Relaxed structures from a DFT study of interstitial O at the coincidence interface of B20 CoSi(001) with Ru(0001)

They can include metastable forms and reference structures, such as a clean host or a free molecule. Learned potentials proposed many of the starting structures, and made any amorphous part.

A slab (Co60ORu60Si60, net moment 3.5 μB), relaxed in r2SCAN with the first 35 atoms held:
181
Lattice="8.7644 4.3822 0 -4.3822 8.7644 0 0 0 33.05" pbc="T T F"
Ru 1.381 4.234 12.715
Ru 6.152 5.039 12.69
Ru -1.704 7.624 12.703
Ru 2.967 8.652 12.695
Ru 4.85 10.353 12.693
Ru 2.334 11.246 12.71
Ru 2.068 1.656 12.791
Ru 4.05 3.344 12.825
Ru -1.215 5.095 12.826
Ru 0.808 6.862 12.789
Ru 5.459 7.745 12.759
Ru -0.606 2.473 12.948
Ru 0.221 9.456 12.897
Ru 3.491 5.972 13.019
Ru 4.301 12.973 13.023
Si -2.846 5.906 14.739
Co 2.367 3.61 14.833
Co 6.685 3.731 14.821
Si 1.518 5.778 14.766
Si 5.727 5.969 14.778
Co 2.265 7.986 14.801
Co -2.191 8.228 14.836
Si 1.44 10.272 14.757
Si 1.256 1.531 14.917
Co 6.71 8.083 14.86
Si 0.047 8.065 15.22
Si 0.102 3.701 15.255
Si 4.454 8.05 15.285
Si 4.497 3.641 15.475
Co 3.595 10.253 15.525
Si 4.423 12.406 15.517
Co -0.761 5.935 15.567
Co -0.76 10.262 15.617
Co 3.602 5.895 15.703
Co 7.911 5.92 15.659
Ru 3.559 1.848 6.515
Ru 0.938 2.722 6.538
Ru -1.685 3.59 6.514
Ru 5.607 3.609 6.527
Ru 2.986 4.474 6.525
Ru 0.352 5.345 6.526
Ru 7.66 5.352 6.518
Ru -2.261 6.23 6.516
Ru 5.024 6.221 6.523
Ru 2.401 7.101 6.514
Ru -0.224 7.973 6.512
Ru -2.86 8.869 6.522
Ru 4.44 8.851 6.513
Ru 1.824 9.735 6.505
Ru 3.861 11.489 6.497
Ru 0.264 9.476 8.542
Ru 4.935 10.357 8.539
Ru 2.021 1.569 8.588
Ru -0.616 2.452 8.569
Ru 4.048 3.336 8.559
Ru 1.441 4.205 8.585
Ru -1.198 5.064 8.564
Ru 6.119 5.086 8.575
Ru 3.47 5.956 8.578
Ru 0.857 6.834 8.563
Ru -1.781 7.71 8.556
Ru 5.536 7.701 8.555
Ru 2.885 8.576 8.551
Ru 2.316 11.213 8.554
Ru 4.366 12.984 8.56
Ru 5.598 3.591 10.648
Ru -0.217 8.007 10.644
Ru 4.456 8.858 10.617
Ru 3.861 11.544 10.65
Ru 3.6 1.861 10.687
Ru 0.913 2.721 10.715
Ru -1.683 3.592 10.719
Ru 3.012 4.502 10.731
Ru 0.328 5.379 10.673
Ru 7.723 5.372 10.716
Ru -2.267 6.214 10.656
Ru 5.006 6.242 10.69
Ru 2.412 7.102 10.719
Ru -2.85 8.846 10.721
Ru 1.802 9.727 10.663
Co 1.347 4.912 16.892
Co 5.728 4.954 16.925
Si -2.146 7.192 16.929
Co 1.349 9.298 16.874
Co 5.713 9.343 16.878
Si 2.245 11.55 16.941
Si 2.248 2.776 16.978
Si 2.219 7.157 16.966
Si 6.598 7.202 16.97
Co -3.052 9.342 16.971
Si -0.788 4.981 17.712
Si -0.777 9.35 17.741
Si 3.591 9.357 17.72
Co 0.101 2.74 17.843
Co 4.497 2.718 17.818
Si 3.604 4.975 17.786
Si 7.959 4.989 17.772
Co 0.093 7.105 17.824
Co 4.485 7.124 17.849
Co 4.466 11.489 17.806
Co 2.276 3.663 19.099
Co 6.655 3.655 19.091
Si 1.401 5.798 19.147
Co -2.097 8.037 19.092
Co 2.269 8.05 19.082
Co 6.655 8.063 19.087
Si 1.407 10.177 19.146
Si 5.785 10.191 19.134
Si 1.404 1.42 19.169
Si 5.786 5.804 19.162
Si 0.029 3.616 19.966
Si 4.421 3.606 19.964
Co 7.921 5.849 20.022
Co -0.844 5.855 20.004
Co 3.541 5.854 20.02
Si 0.036 7.997 19.965
Si 4.409 8.006 19.963
Co -0.834 10.236 20.02
Co 3.544 10.237 20.011
Si 4.42 12.372 19.958
Si 2.219 2.789 21.342
Co 1.351 4.937 21.291
Co 5.731 4.919 21.301
Si -2.152 7.173 21.344
Si 2.222 7.181 21.341
Si 6.607 7.175 21.335
Co -3.031 9.304 21.298
Co 1.354 9.321 21.301
Co 5.734 9.317 21.291
Si 2.23 11.553 21.347
Si -0.784 4.987 22.144
Co 0.079 2.744 22.21
Co 4.468 2.745 22.23
Si 3.591 4.99 22.152
Si 7.982 4.981 22.16
Co 0.084 7.135 22.213
Co 4.466 7.141 22.2
Si -0.786 9.365 22.153
Si 3.595 9.375 22.161
Co 4.469 11.511 22.226
Co 2.289 3.665 23.477
Co 6.683 3.672 23.499
Si 1.39 5.813 23.548
Si 5.778 5.815 23.534
Co -2.091 8.063 23.495
Co 2.285 8.066 23.495
Co 6.672 8.052 23.471
Si 5.779 10.189 23.549
Si 1.389 1.429 23.56
Si 1.403 10.195 23.57
Si 0.027 3.609 24.364
Si 4.395 3.614 24.373
Co -0.851 5.839 24.368
Co 3.51 5.849 24.358
Co 7.917 5.835 24.392
Si 0.046 7.999 24.377
Si 4.409 7.983 24.359
Co -0.859 10.227 24.383
Co 3.52 10.243 24.424
Si 4.425 12.354 24.404
Co 1.378 4.905 25.644
Co 5.734 4.939 25.587
Co 5.778 9.259 25.623
Co -3.019 9.285 25.666
Co 1.402 9.314 25.693
Si 2.246 2.762 25.925
Si -2.088 7.138 25.904
Si 2.26 7.134 25.914
Si 6.645 7.142 25.931
Si 2.215 11.563 26.025
Co 0.073 2.735 26.52
Co 4.413 2.688 26.51
Si -0.764 4.925 26.54
Si 3.613 4.896 26.514
Co 4.452 7.05 26.482
Co 0.078 7.086 26.495
Si 3.639 9.213 26.54
Si 7.998 5.045 26.588
Si -0.775 9.283 26.55
Co 4.584 11.317 26.554
O 3.141 12.345 27.371

A slab (Co60ORu60Si60, net moment 3.7 μB), relaxed in r2SCAN with the first 35 atoms held:
181
Lattice="8.7644 4.3822 0 -4.3822 8.7644 0 0 0 33.05" pbc="T T F"
Ru 1.381 4.234 12.715
Ru 6.152 5.039 12.69
Ru -1.704 7.624 12.703
Ru 2.967 8.652 12.695
Ru 4.85 10.353 12.693
Ru 2.334 11.246 12.71
Ru 2.068 1.656 12.791
Ru 4.05 3.344 12.825
Ru -1.215 5.095 12.826
Ru 0.808 6.862 12.789
Ru 5.459 7.745 12.759
Ru -0.606 2.473 12.948
Ru 0.221 9.456 12.897
Ru 3.491 5.972 13.019
Ru 4.301 12.973 13.023
Si -2.846 5.906 14.739
Co 2.367 3.61 14.833
Co 6.685 3.731 14.821
Si 1.518 5.778 14.766
Si 5.727 5.969 14.778
Co 2.265 7.986 14.801
Co -2.191 8.228 14.836
Si 1.44 10.272 14.757
Si 1.256 1.531 14.917
Co 6.71 8.083 14.86
Si 0.047 8.065 15.22
Si 0.102 3.701 15.255
Si 4.454 8.05 15.285
Si 4.497 3.641 15.475
Co 3.595 10.253 15.525
Si 4.423 12.406 15.517
Co -0.761 5.935 15.567
Co -0.76 10.262 15.617
Co 3.602 5.895 15.703
Co 7.911 5.92 15.659
O 7.164 3.902 5.117
Ru 7.642 5.338 6.447
Ru 3.812 11.519 6.421
Ru 3.567 1.85 6.52
Ru 0.918 2.716 6.548
Ru -1.671 3.569 6.524
Ru 5.671 3.611 6.465
Ru 2.99 4.465 6.529
Ru 0.35 5.345 6.528
Ru -2.281 6.228 6.519
Ru 4.965 6.274 6.517
Ru 2.408 7.092 6.518
Ru -0.238 7.974 6.516
Ru -2.781 8.872 6.516
Ru 4.427 8.867 6.519
Ru 1.805 9.678 6.511
Ru 0.263 9.477 8.545
Ru 2.017 1.567 8.584
Ru -0.612 2.461 8.594
Ru 4.037 3.334 8.571
Ru 1.442 4.207 8.585
Ru -1.201 5.066 8.563
Ru 6.11 5.09 8.57
Ru 3.469 5.948 8.578
Ru 0.855 6.827 8.569
Ru -1.787 7.701 8.557
Ru 5.535 7.698 8.553
Ru 2.884 8.576 8.554
Ru 4.942 10.35 8.554
Ru 2.315 11.206 8.555
Ru 4.371 12.983 8.552
Ru 5.596 3.59 10.637
Ru -0.219 8.007 10.643
Ru 4.453 8.857 10.62
Ru 3.863 11.538 10.638
Ru 3.599 1.86 10.687
Ru 0.917 2.718 10.72
Ru -1.689 3.592 10.724
Ru 3.014 4.503 10.738
Ru 0.326 5.375 10.677
Ru 7.719 5.374 10.702
Ru -2.269 6.215 10.664
Ru 5.005 6.241 10.696
Ru 2.412 7.101 10.721
Ru -2.851 8.848 10.726
Ru 1.8 9.726 10.668
Co 1.347 4.912 16.892
Co 5.728 4.954 16.925
Si -2.146 7.191 16.929
Co 1.348 9.297 16.874
Co 5.713 9.343 16.877
Si 2.245 11.55 16.941
Si 2.248 2.777 16.978
Si 2.219 7.156 16.966
Si 6.598 7.202 16.97
Co -3.052 9.342 16.971
Si -0.788 4.98 17.712
Si -0.777 9.35 17.741
Si 3.592 9.357 17.72
Co 0.101 2.74 17.844
Co 4.496 2.717 17.817
Si 3.604 4.976 17.787
Si 7.959 4.99 17.772
Co 0.093 7.103 17.826
Co 4.486 7.123 17.849
Co 4.467 11.489 17.806
Co 2.276 3.664 19.1
Co 6.655 3.655 19.089
Si 1.402 5.796 19.149
Co -2.096 8.037 19.09
Co 2.269 8.049 19.082
Co 6.656 8.063 19.088
Si 1.406 10.176 19.144
Si 5.786 10.189 19.133
Si 1.405 1.422 19.168
Si 5.786 5.804 19.162
Si 0.029 3.617 19.968
Si 4.421 3.607 19.963
Co -0.844 5.854 20.006
Co 3.542 5.854 20.023
Co 7.92 5.85 20.022
Si 0.036 7.995 19.965
Si 4.411 8.003 19.965
Co -0.834 10.237 20.02
Co 3.545 10.235 20.008
Si 4.42 12.373 19.955
Si 2.22 2.792 21.344
Co 1.352 4.937 21.297
Co 5.729 4.92 21.302
Si -2.153 7.172 21.34
Si 2.223 7.178 21.342
Si 6.608 7.175 21.341
Co -3.032 9.306 21.295
Co 1.354 9.318 21.297
Co 5.736 9.314 21.291
Si 2.229 11.553 21.34
Si -0.787 9.363 22.15
Co 0.078 2.749 22.211
Co 4.468 2.745 22.232
Si -0.784 4.986 22.152
Si 3.595 4.992 22.159
Si 7.979 4.984 22.157
Co 0.083 7.13 22.213
Co 4.471 7.136 22.21
Si 3.596 9.369 22.152
Co 4.471 11.514 22.211
Co 2.297 3.669 23.484
Co 6.666 3.676 23.486
Co -2.099 8.062 23.486
Co 2.287 8.054 23.49
Co 6.665 8.059 23.484
Si 1.388 1.435 23.555
Si 1.395 5.813 23.558
Si 5.774 5.812 23.557
Si 1.402 10.191 23.559
Si 5.776 10.196 23.557
Si 0.028 3.611 24.371
Si 4.411 3.614 24.382
Co -0.859 5.838 24.381
Co 3.533 5.844 24.382
Co 7.908 5.846 24.384
Si 0.029 7.987 24.373
Si 4.408 7.995 24.371
Co -0.863 10.23 24.375
Co 3.532 10.229 24.38
Si 4.408 12.38 24.371
Co 1.385 4.904 25.652
Co 5.768 4.912 25.657
Co -2.996 9.29 25.653
Co 1.384 9.29 25.655
Co 5.761 9.288 25.655
Si 2.26 2.76 25.936
Si -2.123 7.139 25.936
Si 2.257 7.143 25.92
Si 6.643 7.143 25.946
Si 2.259 11.524 25.931
Co 0.068 2.705 26.5
Co 4.449 2.697 26.503
Si 3.618 4.901 26.534
Si 8.003 4.92 26.545
Co 0.064 7.082 26.497
Co 4.444 7.083 26.499
Si -0.756 9.292 26.546
Si 3.618 9.302 26.54
Co 4.447 11.472 26.494
Si -0.756 4.914 26.55

A slab (Co60ORu60Si60, net moment 3.2 μB), relaxed in r2SCAN with the first 35 atoms held:
181
Lattice="8.7644 4.3822 0 -4.3822 8.7644 0 0 0 33.05" pbc="T T F"
Ru 1.381 4.234 12.715
Ru 6.152 5.039 12.69
Ru -1.704 7.624 12.703
Ru 2.967 8.652 12.695
Ru 4.85 10.353 12.693
Ru 2.334 11.246 12.71
Ru 2.068 1.656 12.791
Ru 4.05 3.344 12.825
Ru -1.215 5.095 12.826
Ru 0.808 6.862 12.789
Ru 5.459 7.745 12.759
Ru -0.606 2.473 12.948
Ru 0.221 9.456 12.897
Ru 3.491 5.972 13.019
Ru 4.301 12.973 13.023
Si -2.846 5.906 14.739
Co 2.367 3.61 14.833
Co 6.685 3.731 14.821
Si 1.518 5.778 14.766
Si 5.727 5.969 14.778
Co 2.265 7.986 14.801
Co -2.191 8.228 14.836
Si 1.44 10.272 14.757
Si 1.256 1.531 14.917
Co 6.71 8.083 14.86
Si 0.047 8.065 15.22
Si 0.102 3.701 15.255
Si 4.454 8.05 15.285
Si 4.497 3.641 15.475
Co 3.595 10.253 15.525
Si 4.423 12.406 15.517
Co -0.761 5.935 15.567
Co -0.76 10.262 15.617
Co 3.602 5.895 15.703
Co 7.911 5.92 15.659
Ru 3.56 1.848 6.515
Ru 0.938 2.722 6.538
Ru -1.685 3.59 6.514
Ru 5.607 3.609 6.527
Ru 2.986 4.474 6.525
Ru 0.352 5.345 6.526
Ru 7.66 5.352 6.518
Ru -2.261 6.231 6.516
Ru 5.024 6.222 6.523
Ru 2.401 7.101 6.514
Ru -0.224 7.974 6.512
Ru -2.86 8.87 6.523
Ru 4.44 8.851 6.513
Ru 1.824 9.736 6.506
Ru 3.861 11.489 6.497
Ru 0.264 9.476 8.542
Ru 4.935 10.357 8.539
Ru 2.021 1.57 8.588
Ru -0.616 2.452 8.569
Ru 4.048 3.336 8.559
Ru 1.441 4.206 8.585
Ru -1.198 5.064 8.564
Ru 6.119 5.086 8.575
Ru 3.47 5.956 8.578
Ru 0.857 6.834 8.563
Ru -1.781 7.71 8.556
Ru 5.536 7.702 8.555
Ru 2.885 8.577 8.551
Ru 2.316 11.213 8.555
Ru 4.366 12.985 8.56
Ru 5.598 3.591 10.648
Ru -0.217 8.007 10.644
Ru 4.456 8.858 10.617
Ru 3.862 11.544 10.65
Ru 3.6 1.861 10.687
Ru 0.914 2.722 10.715
Ru -1.683 3.592 10.719
Ru 3.012 4.502 10.732
Ru 0.328 5.379 10.673
Ru 7.723 5.372 10.716
Ru -2.267 6.214 10.656
Ru 5.006 6.242 10.69
Ru 2.413 7.102 10.719
Ru -2.85 8.847 10.721
Ru 1.802 9.728 10.663
Co 1.347 4.912 16.892
Co 5.728 4.955 16.924
Si -2.144 7.192 16.93
Co 1.351 9.299 16.873
Co 5.712 9.342 16.878
Si 2.245 11.55 16.941
Si 2.249 2.776 16.978
Si 2.218 7.156 16.966
Si 6.599 7.201 16.97
Co -3.052 9.342 16.97
Si -0.787 4.982 17.712
Si -0.776 9.349 17.741
Si 3.591 9.357 17.721
Co 0.102 2.741 17.843
Co 4.498 2.717 17.819
Si 3.605 4.975 17.786
Si 7.96 4.989 17.771
Co 0.093 7.105 17.825
Co 4.486 7.124 17.849
Co 4.467 11.487 17.806
Co 2.277 3.665 19.099
Co 6.658 3.654 19.091
Si 1.401 5.798 19.149
Co -2.098 8.037 19.092
Co 2.272 8.049 19.085
Co 6.656 8.065 19.085
Si 1.408 10.175 19.146
Si 5.786 10.191 19.136
Si 1.406 1.422 19.166
Si 5.787 5.803 19.161
Si 0.031 3.618 19.967
Si 4.423 3.605 19.965
Co -0.845 5.854 20.007
Co 3.541 5.854 20.02
Co 7.923 5.851 20.017
Si 0.037 7.995 19.965
Si 4.41 8.004 19.965
Co -0.832 10.233 20.016
Co 3.546 10.236 20.013
Si 4.422 12.372 19.959
Si 2.224 2.791 21.34
Co 1.354 4.938 21.295
Co 5.736 4.926 21.294
Si -2.157 7.172 21.344
Si 2.225 7.178 21.345
Si 6.61 7.174 21.333
Co -3.029 9.309 21.293
Co 1.359 9.317 21.302
Co 5.73 9.314 21.296
Si 2.229 11.552 21.345
Si -0.783 4.989 22.147
Si -0.787 9.361 22.149
Co 0.08 2.748 22.206
Co 4.466 2.739 22.223
Si 3.599 4.986 22.152
Si 7.981 4.981 22.154
Co 0.085 7.133 22.213
Co 4.472 7.132 22.205
Si 3.596 9.373 22.166
Co 4.466 11.508 22.222
Si 1.394 1.434 23.546
Co 2.298 3.671 23.479
Co 6.67 3.665 23.491
Si 5.783 5.808 23.545
Co -2.1 8.057 23.491
Co 2.303 8.054 23.502
Co 6.669 8.055 23.467
Si 1.399 5.815 23.556
Si 1.409 10.183 23.56
Si 5.769 10.194 23.561
Si 0.03 3.614 24.36
Si 4.41 3.61 24.369
Co -0.858 5.833 24.372
Co 3.538 5.838 24.38
Co 7.914 5.852 24.374
Si 0.029 7.985 24.371
Si 4.428 7.977 24.365
Co -0.86 10.228 24.374
Si 4.408 12.375 24.39
Co 3.539 10.218 24.472
Co 5.778 4.909 25.646
Co 5.761 9.283 25.637
Co 1.381 4.907 25.65
Co -2.999 9.297 25.65
Co 1.377 9.27 25.653
Si 2.216 11.548 25.81
Si 2.27 2.765 25.934
Si 2.25 7.119 25.948
Si -2.146 7.156 25.87
Si 6.653 7.149 25.955
Co 0.086 2.723 26.486
Co 4.453 2.695 26.503
Si -0.772 4.902 26.536
Si 3.613 4.888 26.529
Co 4.458 7.046 26.495
Co 0.034 7.073 26.498
Si -0.756 9.298 26.548
Si 8.008 4.975 26.55
Si 3.585 9.176 26.643
Co 4.451 11.528 26.626
O 3.719 10.254 27.848

A slab (Co60ORu60Si60, net moment 3.6 μB), relaxed in r2SCAN with the first 35 atoms held:
181
Lattice="8.7644 4.3822 0 -4.3822 8.7644 0 0 0 33.05" pbc="T T F"
Ru 1.381 4.234 12.715
Ru 6.152 5.039 12.69
Ru -1.704 7.624 12.703
Ru 2.967 8.652 12.695
Ru 4.85 10.353 12.693
Ru 2.334 11.246 12.71
Ru 2.068 1.656 12.791
Ru 4.05 3.344 12.825
Ru -1.215 5.095 12.826
Ru 0.808 6.862 12.789
Ru 5.459 7.745 12.759
Ru -0.606 2.473 12.948
Ru 0.221 9.456 12.897
Ru 3.491 5.972 13.019
Ru 4.301 12.973 13.023
Si -2.846 5.906 14.739
Co 2.367 3.61 14.833
Co 6.685 3.731 14.821
Si 1.518 5.778 14.766
Si 5.727 5.969 14.778
Co 2.265 7.986 14.801
Co -2.191 8.228 14.836
Si 1.44 10.272 14.757
Si 1.256 1.531 14.917
Co 6.71 8.083 14.86
Si 0.047 8.065 15.22
Si 0.102 3.701 15.255
Si 4.454 8.05 15.285
Si 4.497 3.641 15.475
Co 3.595 10.253 15.525
Si 4.423 12.406 15.517
Co -0.761 5.935 15.567
Co -0.76 10.262 15.617
Co 3.602 5.895 15.703
Co 7.911 5.92 15.659
Ru 3.56 1.848 6.515
Ru 0.938 2.722 6.538
Ru -1.685 3.59 6.514
Ru 5.607 3.609 6.527
Ru 2.986 4.474 6.525
Ru 0.352 5.345 6.526
Ru 7.66 5.352 6.518
Ru -2.261 6.231 6.516
Ru 5.024 6.222 6.523
Ru 2.401 7.101 6.514
Ru -0.224 7.974 6.512
Ru -2.86 8.87 6.523
Ru 4.44 8.851 6.513
Ru 1.824 9.736 6.506
Ru 3.861 11.489 6.497
Ru 0.264 9.476 8.542
Ru 4.935 10.357 8.539
Ru 2.021 1.57 8.588
Ru -0.616 2.452 8.569
Ru 4.048 3.336 8.559
Ru 1.441 4.206 8.585
Ru -1.198 5.064 8.564
Ru 6.119 5.086 8.575
Ru 3.47 5.956 8.578
Ru 0.857 6.834 8.563
Ru -1.781 7.71 8.556
Ru 5.536 7.702 8.555
Ru 2.885 8.577 8.551
Ru 2.316 11.213 8.555
Ru 4.366 12.985 8.56
Ru 5.598 3.591 10.648
Ru -0.217 8.007 10.644
Ru 4.456 8.858 10.617
Ru 3.862 11.544 10.65
Ru 3.6 1.861 10.687
Ru 0.913 2.722 10.715
Ru -1.683 3.592 10.719
Ru 3.012 4.502 10.732
Ru 0.328 5.379 10.673
Ru 7.723 5.372 10.716
Ru -2.267 6.214 10.656
Ru 5.006 6.242 10.69
Ru 2.413 7.102 10.719
Ru -2.85 8.847 10.721
Ru 1.802 9.728 10.663
Co 1.347 4.911 16.892
Co 5.728 4.955 16.925
Si -2.144 7.192 16.929
Co 1.351 9.299 16.873
Co 5.713 9.342 16.878
Si 2.245 11.55 16.94
Si 2.248 2.776 16.978
Si 2.218 7.156 16.966
Si 6.598 7.202 16.97
Co -3.052 9.342 16.971
Si -0.787 4.982 17.713
Si -0.776 9.348 17.74
Si 3.591 9.356 17.72
Co 0.101 2.74 17.845
Co 4.496 2.718 17.817
Si 3.604 4.975 17.786
Si 7.959 4.989 17.771
Co 0.093 7.105 17.824
Co 4.486 7.124 17.849
Co 4.467 11.488 17.805
Co 2.276 3.664 19.101
Co 6.655 3.656 19.089
Si 1.4 5.797 19.149
Co -2.098 8.039 19.092
Co 2.269 8.047 19.085
Co 6.656 8.064 19.087
Si 1.407 10.175 19.143
Si 5.787 10.191 19.134
Si 1.406 1.422 19.168
Si 5.786 5.804 19.162
Si 0.029 3.617 19.969
Si 4.421 3.608 19.962
Co -0.842 5.852 20.009
Co 3.542 5.853 20.022
Co 7.919 5.853 20.02
Si 0.036 7.993 19.965
Si 4.411 8.004 19.965
Co -0.831 10.236 20.02
Co 3.544 10.234 20.006
Si 4.42 12.374 19.954
Si 2.221 2.79 21.343
Co 1.354 4.936 21.297
Co 5.729 4.921 21.302
Si -2.153 7.172 21.337
Si 2.22 7.177 21.342
Si 6.608 7.177 21.343
Co -3.03 9.308 21.294
Co 1.353 9.318 21.299
Co 5.738 9.316 21.291
Si 2.23 11.553 21.337
Co 0.079 2.747 22.211
Co 4.468 2.746 22.233
Si -0.784 4.986 22.154
Si 3.593 4.991 22.156
Si 7.981 4.983 22.152
Co 0.081 7.128 22.22
Co 4.469 7.137 22.208
Si -0.783 9.363 22.152
Si 3.595 9.369 22.15
Co 4.47 11.514 22.207
Co 2.297 3.666 23.488
Co 6.667 3.675 23.48
Si 1.394 5.809 23.549
Co -2.095 8.058 23.483
Co 2.281 8.052 23.492
Co 6.672 8.059 23.491
Si 5.778 10.188 23.546
Si 1.395 1.433 23.557
Si 5.776 5.816 23.554
Si 1.405 10.192 23.553
Si 0.033 3.596 24.372
Si 4.413 3.623 24.37
Co -0.85 5.836 24.406
Co 3.526 5.847 24.376
Co 7.912 5.835 24.377
Si 0.015 7.98 24.406
Si 4.404 7.997 24.364
Co -0.858 10.227 24.393
Co 3.54 10.239 24.372
Si 4.408 12.388 24.363
Co 1.352 9.307 25.63
Co 1.371 4.91 25.653
Co 5.769 4.919 25.651
Co -2.967 9.29 25.655
Co 5.747 9.279 25.655
Si -2.186 7.125 25.798
Si 2.261 2.775 25.949
Si 2.212 7.144 25.871
Si 6.628 7.125 25.941
Si 2.264 11.522 25.953
Co 0.067 2.68 26.491
Co 4.461 2.747 26.486
Si 3.61 4.912 26.521
Si 8.009 4.906 26.534
Co 4.411 7.095 26.498
Si 3.576 9.312 26.53
Co 4.446 11.471 26.498
Si -0.78 4.843 26.554
Co 0.013 7.008 26.626
Si -0.788 9.443 26.702
O -0.624 8.284 27.838
